Relaxed structures: Ir3Lu on amorphous Al2O3

The learned potential PET-MAD made the oxide and the electrode by melting and quenching. DFT then relaxed the atoms toward forces of 0.1 eV/Å.

A periodic stack of oxide and electrode (Al58Ir50Lu17O87), relaxed in r2SCAN:
212
Lattice="10.5 0 0 0 10.5 0 0 0 28.1888" pbc="T T T"
Al 9.095 4.165 -0.002
Al 0.789 0.428 0.085
Al 2.268 6.209 0.104
Al 2.882 9.253 0.098
O 8.794 2.392 0.349
O 0.648 6.712 0.429
O 6.241 6.742 0.537
O 8.666 8.339 0.498
O 4.216 10.206 0.49
Al 1.397 3.018 0.622
Al 8.254 10.114 0.649
O 8.889 5.84 0.734
O 3.177 2.507 0.914
Al 4.508 1.281 1.044
O 0.057 4.022 1.284
Al 4.944 5.819 1.29
O 1.624 9.477 1.297
Al 7.322 7.724 1.495
O 0.728 1.5 1.578
O 3.299 6.351 1.634
O 6.813 9.358 1.712
Al 10.321 5.685 1.925
Al 9.084 2.271 2.111
O 8.469 0.578 2.164
O 5.676 1.3 2.361
O 7.697 3.381 2.605
O 5.686 4.988 2.593
Al 6.904 -0.001 3.049
Al 1.896 9.515 3.022
O 0.876 6.532 3.107
O 7.382 6.95 3.05
Al 7.625 5.116 3.202
Al 2.604 6.601 3.242
Al 0.891 1.306 3.411
Al 6.328 2.576 3.4
O 9.376 5.322 3.449
O 2.613 0.579 3.527
O 10.06 2.474 3.585
O 0.341 10.064 3.772
O 2.79 8.248 3.875
Al 5.039 5.028 4.246
O 3.203 5.276 4.208
O 7.175 1.328 4.367
O 5.027 3.23 4.378
O 6.469 9.343 4.474
Al 10.284 6.403 4.68
Al 6.97 7.55 4.726
O 5.296 6.709 4.768
O 6.989 4.788 4.85
O 1.369 2.063 5.143
Al 0.011 3.234 5.127
Al 2.658 0.861 5.329
O 8.7 7.135 5.337
O 0.698 4.879 5.494
O 0.705 7.802 5.508
Al 0.154 9.515 5.477
Al 8.14 1.199 5.82
Al 2.532 8.305 5.757
O 4.354 1.05 5.86
Al 2.507 5.085 5.894
Al 5.532 10.112 5.872
O 8.965 2.835 6.017
O 1.839 9.956 6.031
Al 4.773 2.797 6.074
O 4.292 8.896 6.235
O 9.298 10.394 6.165
Al 7.652 4.085 6.314
Al 4.862 7.233 6.417
O 3.514 3.854 6.524
O 3.099 6.714 6.457
O 6.595 7.476 6.69
O 6.36 2.99 6.85
O 6.91 0.25 6.852
Al 8.247 6.942 7.102
O 8.494 5.198 7.373
Al 8.319 9.929 7.847
O 9.011 8.275 7.924
Lu 6.553 1.922 8.811
Lu 9.739 4.03 9.029
Ir 8.805 0.804 9.779
Ir 1.421 5.438 9.929
Lu 9.857 8.588 9.97
Ir 6.472 5.461 10.171
Ir 2.313 0.375 10.267
Ir 6.799 9.873 10.296
Ir 2.451 3.081 10.358
Ir 4.729 0.664 10.649
Ir 3.884 5.346 10.556
Lu 3.529 8.296 10.748
Ir 5.244 3.174 10.751
Ir 0.271 1.712 10.92
Ir 7.833 3.424 10.953
Ir 7.309 7.626 11.02
Ir 9.222 5.823 11.06
Ir 0.93 7.085 11.717
Ir 0.98 9.716 12.169
Lu 0.883 4.174 12.36
Lu 8.351 0.1 12.537
Ir 2.967 1.212 12.603
Ir 3.585 3.874 12.719
Ir 5.224 9.762 12.67
Lu 6.077 5.307 12.808
Ir 3.142 6.436 12.808
Ir 9.396 8.133 12.894
Ir 8.829 2.856 13.11
Lu 5.595 1.838 13.515
Ir 6.895 7.978 13.472
Ir 0.517 1.652 13.594
Lu 9.262 5.744 14.19
Ir 1.276 7.748 14.215
Ir 4.536 7.695 14.324
Ir 10.341 9.939 14.558
Lu 2.989 10.122 14.845
Ir 2.659 2.573 14.86
Ir 7.476 3.774 14.937
Ir 4.859 3.964 15.101
Ir 6.043 9.934 15.267
Ir 0.113 3.579 15.44
Lu 2.552 5.442 15.402
Ir 6.426 6.13 15.498
Lu 8.419 1.213 15.68
Lu 8.286 8.333 15.847
Ir 0.884 1.204 16.187
Ir 0.313 6.642 16.446
Ir 5.248 1.776 16.455
Ir 2.651 8.06 16.79
Ir 5.181 7.776 16.933
Ir 0.355 9.14 16.869
Ir 8.777 4.932 16.986
Ir 6.207 4.03 17.323
Ir 3.414 3.569 17.351
Ir 4.389 10.112 17.395
Ir 0.852 4.524 17.759
Ir 9.795 2.461 17.948
Ir 6.915 9.44 17.973
Ir 2.136 0.036 18.095
Ir 7.303 1.677 18.082
Ir 7.017 6.559 18.142
Ir 9.223 10.448 18.18
Lu 3.564 6.003 18.653
Ir 1.814 2.343 18.774
Lu 9.448 7.504 18.801
Lu 4.724 1.807 19.242
Lu 8.18 4.047 19.46
Al 6.494 6.288 20.451
O 4.764 5.75 20.619
O 2.078 6.52 20.623
O 9.701 7.645 20.995
O 5.728 1.913 21.29
O 7.737 5.194 21.383
O 6.698 7.738 21.514
Al 0.693 6.913 21.638
Al 3.423 6.08 21.659
Al 8.358 8.313 21.95
Al 6.731 0.615 22.136
O 8.003 9.972 22.191
O 0.019 5.4 22.477
O 3.934 7.466 22.663
Al 5.481 8.278 22.662
Al 5.672 2.962 22.757
Al 8.77 5.314 22.794
O 5.27 10.055 22.794
O 2.645 5.322 23.082
O 1.148 7.796 23.114
O 7.036 1.898 23.365
O 5.695 4.548 23.434
O 4.275 2.184 23.621
O 8.806 7.242 23.576
Al 1.09 4.921 23.832
Al 4.27 0.393 23.96
O 8.761 4.061 23.963
Al 2.673 7.043 24.003
O 6.228 7.551 24.069
O 2.557 0.706 24.492
Al 5.606 5.899 24.484
Al 2.804 2.494 24.61
Al 8.103 2.604 24.578
O 1.252 3.311 24.626
Al 10.451 7.577 24.573
O 1.159 6.284 24.997
O 3.045 8.629 24.987
O 0.155 9.38 25.081
O 4.04 6.308 25.184
Al 7.699 7.572 25.166
O 9.431 1.573 25.333
Al 1.836 9.848 25.361
O 5.178 0.425 25.504
O 7.839 9.431 25.51
O 6.834 6.015 25.822
O 6.92 2.563 25.907
Al 9.348 10.326 25.9
Al 0.105 2.826 26.013
O 3.736 2.964 26.04
Al 5.259 2.083 26.057
O 9.306 7.303 26.098
Al 4.116 7.763 26.147
Al 6.364 9.919 26.419
O 9.848 4.201 26.644
O 5.603 8.422 26.618
O 1.918 10.115 27.079
O 1.01 2.049 27.32
Al 6.449 5.517 27.434
O 7.151 0.447 27.634
O 3.078 7.622 27.569
Al 7.206 2.338 27.726
Al 3.764 3.564 27.749
O 9.723 10.381 27.658
Al 9.612 7.119 27.834
O 5.324 2.263 27.87
O 7.303 4.132 27.921
O 4.778 4.994 27.899
O 2.236 4.486 27.959

A periodic stack of oxide and electrode (Al58Ir50Lu17O87), relaxed in r2SCAN:
212
Lattice="10.5 0 0 0 10.5 0 0 0 27.318" pbc="T T T"
O 10.111 1.265 0.007
O 7.278 2.767 0.276
O 2.589 1.975 0.368
O 6.985 7.854 0.488
O 2.313 10.078 0.461
Al 2.287 8.201 0.725
Al 8.436 1.521 0.803
O 4.217 8.241 0.762
Al 0.492 10.276 0.914
O 5.274 4.029 1.075
Al 7.093 4.467 1.192
O 0.518 3.484 1.297
Al 1.659 4.986 1.43
O 0.666 8.608 1.646
O 2.353 6.699 1.69
Al 2.731 0.944 1.799
O 0.06 5.711 2.095
O 6.861 5.926 2.314
Al 7.335 7.592 2.264
O 1.037 0.744 2.441
O 8.838 1.023 2.377
O 8.181 3.904 2.442
Al 4.619 8.665 2.409
Al 9.89 4.127 2.482
Al 4.415 3.76 2.642
O 3.828 10.17 2.744
O 3.799 2.109 2.791
O 2.865 4.613 2.795
Al 0.146 7.336 2.755
O 6.291 8.873 3.003
O 8.888 7.769 3.116
Al 10.159 1.394 3.427
Al 2.837 6.269 3.452
O 4.243 7.325 3.451
O 5.644 3.955 3.85
Al 4.334 0.913 3.901
O 10.304 3.142 3.901
Al 7.235 4.805 3.913
O 1.358 7.049 4.106
O 8.932 5.535 4.471
O 5.976 0.815 4.622
Al 6.349 9.564 4.694
O 6.697 6.54 4.905
Al 8.415 7.203 4.874
O 9.715 0.609 4.986
Al 5.006 6.976 5.033
O 3.228 0.633 5.23
O 7.813 3.512 5.196
Al 9.609 4.1 5.302
O 3.722 5.758 5.288
O 7.805 8.98 5.374
O 4.897 8.781 5.539
Al 6.599 2.33 5.622
O 9.928 7.859 5.725
Al 9.415 9.539 5.795
Al 0.994 6.993 5.876
O 0.556 5.229 6.028
Al 3.378 9.556 6.198
O 4.992 2.754 6.324
Al 4.044 4.437 6.479
O 1.984 8.504 6.477
Al 9.36 1.421 6.628
Al 3.516 1.765 6.609
O 10.195 2.937 6.605
O 2.597 3.281 6.618
O 7.593 1.55 6.955
Al 1.044 3.987 7.211
O 9.864 10.341 7.315
O 3.631 0.242 7.552
Ir 5.02 5.539 8.462
Lu 0.74 9.076 8.452
Ir 2.321 6.477 8.744
Ir 10.002 6.381 8.922
Lu 7.14 1.9 9.116
Ir 7.36 6.511 9.329
Ir 8.584 4.218 9.513
Lu 4.284 10.344 9.524
Ir 0.67 4.21 9.57
Ir 4.614 7.594 9.685
Ir 3.318 4.253 9.835
Ir 2.075 1.977 10.123
Ir 5.997 4.234 10.321
Ir 9.231 8.334 10.286
Ir 9.968 2.179 10.504
Ir 6.744 8.901 10.459
Ir 2.408 8.469 10.606
Ir 8.398 0.193 10.995
Ir 4.434 2.356 11.063
Ir 0.518 10.367 11.145
Ir 1.743 5.902 11.155
Ir 6.186 6.625 11.644
Ir 7.782 2.869 11.805
Lu 9.051 5.615 11.786
Ir 3.054 0.225 11.939
Ir 5.985 0.5 11.974
Ir 0.275 7.809 12.164
Ir 4.821 8.697 12.156
Lu 1.234 2.962 12.462
Lu 3.921 4.927 12.569
Ir 9.607 1.261 13.083
Ir 2.769 7.457 13.058
Ir 6.741 4.803 13.291
Lu 7.968 9.257 13.464
Ir 0.834 5.565 13.638
Ir 3.948 2.11 13.665
Lu 1.218 9.8 13.859
Ir 6.497 2.221 13.957
Ir 5.211 7.028 14.105
Ir 8.906 3.52 14.19
Lu 4.614 10.027 14.513
Ir 10.028 7.652 14.587
Ir 2.401 3.856 14.852
Lu 7.946 6.177 15.323
Ir 8.231 1.35 15.595
Lu 0.515 1.992 15.571
Lu 5.244 4.267 15.623
Lu 2.64 6.777 15.719
Ir 9.748 9.914 15.943
Ir 0.014 4.772 15.985
Ir 6.896 9.729 16.237
Ir 3.393 1.622 16.269
Ir 5.464 7.591 16.547
Ir 1.811 10.024 16.542
Ir 5.983 1.641 16.709
Ir 8.059 3.694 16.823
Ir 0.216 7.701 16.991
Ir 4.47 9.98 17.296
Ir 2.944 3.851 17.378
Ir 6.718 5.848 17.872
Ir 9.267 5.762 18.016
Ir 4.115 6.005 18.037
Lu 8.184 8.339 18.093
Ir 1.502 5.802 18.171
Lu 0.258 3.449 18.521
Lu 2.451 8.431 18.683
Lu 5.46 3.464 18.752
Al 4.025 0.259 19.551
O 4.693 1.841 20.231
O 8.113 8.777 20.191
O 2.484 10.061 20.187
O 7.707 1.286 20.35
O 10.179 1.075 20.47
O 10.2 3.684 20.634
O 5.055 4.24 20.811
O 5.234 10.03 20.794
Al 8.985 10.217 20.841
Al 9.018 2.373 20.926
O 2.116 2.142 20.984
Al 6.124 1.053 21.084
Al 1.222 0.366 21.165
Al 7.66 7.32 21.172
Al 3.727 3.047 21.269
O 5.808 7.293 21.335
O 10.471 9.366 21.538
Al 1.179 3.515 21.576
Al 5.752 5.54 21.695
O 7.553 5.508 21.714
O 2.563 4.579 21.765
Al 4.974 8.735 21.936
O 8.454 10.487 22.526
O 8.563 2.866 22.573
O 6.258 1.682 22.674
O 8.277 7.813 22.771
O 3.483 8.856 22.903
O 1.428 0.384 22.998
Al 8.433 4.609 22.972
O 4.044 3.01 23.066
Al 9.556 9.075 23.118
O 0.842 3.096 23.261
Al 3.465 4.653 23.287
O 5.034 5.522 23.367
O 5.86 9.143 23.407
Al 7.948 1.38 23.541
Al 1.981 9.346 23.697
O 9.851 5.247 23.8
Al 0.713 1.559 24.11
Al 5.288 2.199 24.125
O 0.508 8.443 24.063
Al 7.234 8.352 24.135
Al 0.742 4.409 24.418
Al 4.426 9.666 24.448
O 7.537 4.665 24.507
O 2.34 5.207 24.532
O 9.555 1.151 24.564
O 4.271 0.907 24.73
O 8.557 9.249 24.835
O 6.841 1.389 24.962
Al 5.88 5.315 25.009
O 2.787 9.627 25.235
O 6.791 7.055 25.295
O 1.647 1.781 25.533
O 5.279 3.605 25.455
Al 9 4.941 25.613
Al 0.324 7.951 25.781
O 10.412 3.87 25.887
O 5.517 9.28 25.876
Al 9.246 0.054 25.979
O 9.556 6.73 26.021
O 4.591 6.286 26.09
Al 2.844 5.86 26.168
Al 6.277 0.349 26.288
Al 3.019 0.785 26.281
O 1.859 7.339 26.458
Al 7.96 6.985 26.668
O 10.416 9.406 26.657
Al 5.37 7.785 26.823
O 7.824 5.263 27.034
O 7.825 0.159 27.094
O 4.985 1.187 27.141
Al 1.048 2.77 27.063
Al 5.532 2.858 27.097
O 2.218 4.586 27.124

A periodic stack of oxide and electrode (Al58Ir50Lu17O87), relaxed in r2SCAN:
212
Lattice="10.5 0 0 0 10.5 0 0 0 27.8945" pbc="T T T"
O 5.925 0.055 0.238
O 0.474 0.751 0.245
O 5.848 7.371 0.263
Al 6.662 8.906 0.309
O 8.208 1.776 0.432
Al 6.465 5.776 0.507
Al 9.39 6.99 0.665
Al 2.113 1.262 1.142
Al 3.384 5.953 1.068
O 4.937 4.968 1.158
Al 9.743 1.525 1.268
Al 1.798 8.575 1.442
O 8.032 6.095 1.45
Al 6.992 0.877 1.625
O 0.368 7.428 1.603
O 3.167 2.619 1.666
O 2.006 5.07 1.829
O 3.168 7.522 2.03
O 5.971 2.183 2.061
O 7.014 9.54 2.077
O 2.118 10.236 2.14
Al 4.794 3.402 2.216
O 0.627 2.247 2.319
O 8.873 1.08 2.749
Al 0.946 6.098 2.838
Al 2.218 3.422 2.944
Al 8.122 5.778 3.187
O 9.875 5.446 3.361
O 3.9 4.122 3.564
Al 6.742 8.732 3.607
O 6.995 4.585 3.71
Al 10.183 1.577 3.843
Al 2.207 0.181 3.904
O 7.959 7.428 3.9
Al 3.461 7.692 3.854
O 1.52 7.316 4.029
O 2.541 1.899 4.099
O 5.312 7.717 4.052
O 1.515 4.53 4.232
O 0.517 0.11 4.481
O 3.21 9.356 4.465
O 6.715 10.014 4.876
O 10.037 2.894 5.021
Al 10.303 4.673 4.961
Al 3.155 4.769 5.021
O 5.261 2.015 5.24
O 3.567 6.458 5.243
Al 7.07 4.296 5.438
Al 3.584 2.07 5.594
O 8.614 5.363 5.63
Al 8.407 7.149 5.623
Al 5.287 6.848 5.748
Al 0.919 7.406 5.704
Al 6.645 1.212 5.762
O 9.796 8.216 5.816
O 7.657 2.681 6.114
Al 0.033 9.881 6.095
O 0.609 5.756 6.226
O 3.321 3.657 6.339
O 5.759 5.19 6.278
Al 3.185 9.519 6.282
O 2.997 0.681 6.41
O 6.904 7.635 6.364
Al 6.195 9.226 6.422
O 1.555 8.845 6.535
O 9.565 0.675 6.653
Al 9.378 2.397 6.672
O 4.58 8.477 6.695
O 6.544 0.203 7.233
O 10.075 3.581 7.782
Al 0.569 5.11 7.901
Lu 4.559 4.223 8.162
Lu 6.71 0.068 9.312
Lu 3.324 7.877 9.328
Ir 2.283 5.156 9.614
Ir 1.343 0.784 9.707
Ir 2.9 2.628 9.917
Ir 0.291 6.676 9.858
Ir 3.916 0.057 10.004
Lu 10.361 3.28 10.07
Ir 9.456 0.383 10.278
Ir 5.433 2.28 10.28
Ir 8.516 6.261 10.466
Ir 6.799 4.396 10.585
Ir 0.743 8.947 10.599
Ir 4.662 5.666 10.764
Ir 8.242 8.742 10.872
Ir 5.684 8.114 11.023
Ir 7.851 2.095 11.241
Ir 2.217 6.763 11.808
Ir 2.754 4.199 11.945
Ir 3.209 9.16 11.94
Ir 3.492 1.652 12.213
Ir 1.147 0.392 12.28
Ir 8.696 4.306 12.279
Lu 5.83 0.255 12.374
Ir 6.864 6.189 12.536
Lu 9.908 7.448 12.837
Ir 8.832 10.471 12.773
Ir 0.525 4.779 13.13
Ir 10.052 2.295 13.188
Ir 4.543 7.306 13.235
Lu 5.244 4.017 13.331
Ir 7.199 8.581 13.346
Ir 7.499 1.99 13.949
Ir 2.764 5.711 14.135
Ir 2.823 0.001 14.151
Lu 2.083 2.756 14.455
Ir 0.227 10.224 14.529
Ir 4.853 1.523 14.708
Lu 8.398 4.586 14.931
Ir 7.049 6.911 15.272
Ir 0.388 5.965 15.408
Lu 5.328 9.246 15.431
Ir 8.061 10.076 15.38
Ir 4.547 6.395 15.697
Lu 2.215 8.116 15.68
Ir 9.794 8.184 15.818
Lu 9.747 1.847 15.979
Ir 6.727 2.485 16.267
Ir 3.127 0.437 16.581
Ir 2.445 4.783 16.59
Ir 4.299 3.01 16.804
Ir 6.15 4.885 17.079
Ir 0.759 10.185 17.114
Ir 8.704 6.159 17.201
Ir 1.814 2.401 17.32
Ir 0.029 4.253 17.296
Ir 5.972 7.493 17.755
Ir 8.064 8.838 17.796
Ir 7.875 0.892 17.909
Ir 3.928 8.862 17.874
Ir 8.309 3.523 18.032
Lu 5.158 0.828 18.391
Lu 0.087 7.732 18.483
Lu 3.856 5.634 18.716
Lu 10.495 1.577 19.236
Lu 7.268 5.697 19.397
Al 8.256 9.906 20.009
Al 7.87 2.267 20.238
O 2.98 6.594 20.6
O 9.895 10.403 20.553
O 0.112 7.873 20.741
O 3.821 4.09 20.781
O 7.181 0.585 20.996
O 4.54 1.25 20.957
O 1.502 1.892 20.974
O 2.353 9.697 21.011
O 9.418 2.677 21.065
O 6.745 3.414 21.197
Al 3.369 8.205 21.277
O 5.118 8.842 21.293
Al 0.601 9.479 21.348
Al 2.814 0.868 21.419
Al 5.008 3.014 21.429
O 6.37 6.038 21.439
O 7.901 8.405 21.592
Al 2.779 5.196 21.694
Al 5.71 10.493 21.703
Al 9.304 7.393 21.786
Al 0.404 2.878 21.928
O 8.968 5.607 21.937
Al 6.314 7.698 21.942
O 1.069 4.606 22.144
Al 7.367 4.781 22.22
O 3.106 7.845 22.955
Al 10.37 5.513 23.131
O 0.504 9.799 23.099
O 2.871 0.952 23.21
O 4.994 2.825 23.191
O 3.494 5.265 23.318
O 10.244 7.274 23.315
O 5.499 10.482 23.429
O 0.365 2.27 23.594
O 5.899 7.533 23.702
O 7.169 4.762 23.913
Al 1.314 0.62 24.032
Al 4.392 1.338 24.139
Al 4.039 6.895 24.079
Al 4.424 4.114 24.327
Al 0.618 8.448 24.391
O 10.113 4.812 24.69
Al 6.582 6.171 24.737
Al 5.4 9.34 24.938
O 3.599 2.778 25.152
Al 0.013 3.07 25.197
O 4.982 5.579 25.184
O 1.801 9.631 25.214
O 1.436 7.056 25.351
O 4.127 8.118 25.443
O 8.082 6.705 25.525
O 4.576 0.301 25.594
O 0.996 1.415 25.714
O 9.947 9.152 25.719
O 6.827 9.121 25.962
O 9.001 3.213 26.131
Al 8.838 5.104 26.092
Al 8.391 8.393 26.099
Al 2.39 2.442 26.332
O 1.368 3.894 26.322
Al 2.613 8.055 26.316
Al 1.22 5.697 26.548
Al 0.783 10.203 26.645
O 5.946 2.428 26.687
Al 4.95 1.09 27.112
Al 7.521 2.913 27.108
O 7.362 4.741 27.209
O 10.056 5.912 27.242
O 2.662 6.41 27.389
O 3.108 1.328 27.489
O 1.806 8.991 27.62
O 8.465 8.348 27.875

A periodic stack of oxide and electrode (Al58Ir50Lu17O87), relaxed in r2SCAN:
212
Lattice="10.5 0 0 0 10.5 0 0 0 27.4554" pbc="T T T"
Al 4.149 2.06 0.004
O 7.672 3.087 0.329
Al 4.638 5.164 0.53
Al 7.478 6.971 0.645
O 8.021 0.447 0.658
O 5.726 6.486 0.746
O 5.076 3.411 0.766
O 2.922 5.243 0.943
Al 1.896 7.557 1.185
O 3.548 8.521 1.156
O 4.231 0.825 1.251
O 0.374 6.392 1.258
Al 2.644 10.147 1.396
O 6.915 8.549 1.507
Al 0.538 2.041 1.602
Al 6.584 3.215 1.766
O 1.163 9.094 1.781
Al 5.163 8.11 1.852
O 1.405 3.455 2.034
O 1.857 1.039 2.267
O 8.275 6.684 2.269
Al 8.306 0.759 2.48
O 6.662 1.617 2.575
Al 1.994 5.039 2.584
O 9.667 1.931 2.699
O 2.404 6.758 2.745
O 9.127 9.716 2.674
Al 5.094 0.8 2.781
O 6.55 4.523 2.845
Al 9.937 6.313 2.764
Al 8.078 8.363 2.938
O 5.17 9.586 3.078
Al 2.499 2.48 3.337
O 5.031 7.033 3.389
Al 0.372 9.202 3.43
O 3.217 4.152 3.59
O 0.443 5.287 3.765
O 4.026 1.646 3.888
O 9.776 7.707 3.915
Al 6.234 5.803 3.975
Al 3.228 7.359 4.189
O 1.975 8.725 4.246
Al 10.246 1.67 4.43
O 7.25 8.366 4.545
O 8.352 0.96 4.605
O 1.313 2.43 4.645
Al 5.589 9.079 4.744
O 0.151 10.439 4.683
O 7.687 5.851 5.154
Al 3.678 4.557 5.263
O 5.363 5.087 5.415
O 2.646 6.039 5.354
O 4.112 8.42 5.44
O 5.669 0.212 5.477
Al 0.881 5.642 5.47
Al 8.735 7.391 5.479
Al 7.04 1.242 5.743
Al 4.338 1.64 5.688
Al 2.581 9.386 5.739
O 6.08 2.675 5.869
Al 9.386 0.035 5.988
Al 6.925 4.306 6.045
O 3.32 3.093 6.192
O 3.09 0.48 6.324
O 10.158 1.736 6.318
O 10.206 6.64 6.413
Al 1.457 2.692 6.539
O 9.186 8.869 6.459
O 0.793 4.324 6.574
O 8.327 3.817 6.992
O 8.038 0.77 7.138
O 1.555 8.897 7.066
Al 10.474 8.196 7.657
Al 9.077 2.302 7.758
Lu 9.933 5.036 8.208
Lu 2.425 10.489 8.41
Lu 7.551 10.464 9.168
Ir 0.678 2.348 9.348
Ir 8.595 7.597 9.553
Lu 4.049 6.707 9.724
Ir 0.138 9.438 9.927
Ir 3.304 2.475 10.002
Ir 1.671 4.561 10.025
Ir 8.296 2.567 10.121
Ir 4.779 0.138 10.225
Ir 0.483 6.914 10.242
Ir 5.897 2.482 10.467
Ir 6.356 8.343 10.686
Ir 2.364 8.546 10.797
Ir 1.935 0.597 10.949
Lu 7.434 5.354 11.036
Ir 4.401 4.405 11.44
Ir 9.956 1.019 11.508
Ir 8.653 9.309 11.543
Ir 10.357 5.134 11.983
Ir 2.368 6.159 12.023
Ir 4.341 9.177 12.286
Ir 4.065 1.698 12.442
Ir 5.057 6.743 12.388
Lu 6.703 0.639 12.463
Lu 1.658 3.133 12.47
Ir 9.009 3.151 12.574
Ir 6.354 3.4 12.95
Ir 6.931 8.394 13.209
Lu 1.577 10.17 13.475
Lu 9.477 7.229 13.66
Ir 7.033 5.834 13.887
Ir 9.19 10.224 13.85
Ir 3.2 7.547 14.138
Lu 4.113 4.649 14.251
Ir 1.313 5.738 14.275
Ir 0.095 1.981 14.448
Ir 7.966 1.997 14.715
Ir 4.098 10.043 14.654
Ir 9.429 4.558 14.792
Ir 5.36 1.776 14.877
Ir 2.79 1.917 14.911
Ir 6.901 9.985 15.329
Ir 0.213 8.868 15.511
Ir 6.594 4.003 15.637
Lu 5.591 7.553 15.657
Ir 1.279 3.819 15.924
Ir 9.29 0.383 16.432
Ir 2.933 6.019 16.409
Ir 2.569 8.775 16.362
Ir 8.068 5.981 16.543
Ir 9.374 2.975 16.879
Ir 4.165 0.706 16.997
Ir 8.322 8.434 16.982
Ir 6.895 1.555 17.105
Lu 4.054 3.378 17.163
Lu 1.266 1.339 17.317
Lu 0.213 6.285 17.347
Ir 5.557 5.552 17.561
Ir 6.002 9.589 17.846
Ir 4.205 7.64 18.068
Ir 0.481 9.271 18.052
Lu 7.52 3.87 18.705
Ir 3.031 9.739 18.701
Lu 8.552 10.471 19.074
Lu 6.978 7.263 19.216
O 10.331 6.278 19.544
Al 10.233 8.013 19.936
O 7.95 5.403 20.39
O 2.7 0.628 20.54
O 10.133 0.701 20.644
Al 1.136 10.199 20.601
O 8.591 8.39 20.727
Al 9.738 5.279 20.856
O 7.862 2.472 20.976
O 10.373 3.564 21.24
O 0.993 8.425 21.167
O 4.968 2.803 21.3
Al 3.521 1.79 21.493
Al 9.472 2.04 21.488
O 6.272 7.379 21.551
O 0.992 5.842 21.861
O 3.627 5.946 21.938
Al 6.576 2.939 22.009
O 2.702 3.314 21.965
Al 7.424 5.936 22.109
Al 2.051 7.291 22.076
Al 1.23 4.138 22.212
Al 4.295 4.318 22.205
Al 7.58 8.549 22.2
O 3.492 8.462 22.301
O 6.234 4.662 22.377
O 9.143 5.654 22.527
Al 4.741 7.208 22.506
O 1.45 0.013 22.727
O 7.309 10.064 22.872
O 3.991 0.973 23.069
Al 3.066 9.943 23.144
O 9.399 1.392 23.235
O 7.721 7.359 23.52
O 6.561 2.084 23.612
Al 0.016 6.124 23.604
O 1.275 7.449 23.814
Al 0.372 0.631 23.914
Al 7.796 0.816 23.916
O 0.647 4.42 23.853
O 4.482 3.772 23.983
O 5.023 6.72 24.126
Al 4.865 2.047 24.212
O 3.13 9.354 24.838
O 0.997 1.984 24.924
Al 5.147 5.216 24.903
Al 0.181 3.517 25.244
O 9.686 6.414 25.195
Al 7.937 6.886 25.181
Al 1.523 8.513 25.267
O 0.549 10.051 25.328
O 6.899 5.277 25.505
O 7.968 0.522 25.664
O 9.033 3.162 25.729
O 4.582 1.382 25.827
Al 4.082 10.089 26.155
O 4.068 4.933 26.286
Al 1.301 1.027 26.402
O 0.81 4.654 26.484
Al 8.003 4.334 26.562
O 7.808 8.015 26.575
O 1.345 7.51 26.742
O 5.574 9.544 26.698
Al 8.633 1.672 26.944
Al 10.458 6.231 26.913
O 2.524 2.59 27.03
Al 2.457 4.345 26.955
Al 7.257 9.728 26.993
O 2.54 10.461 27.066
O 10.445 1.579 27.45
O 8.678 5.721 27.379
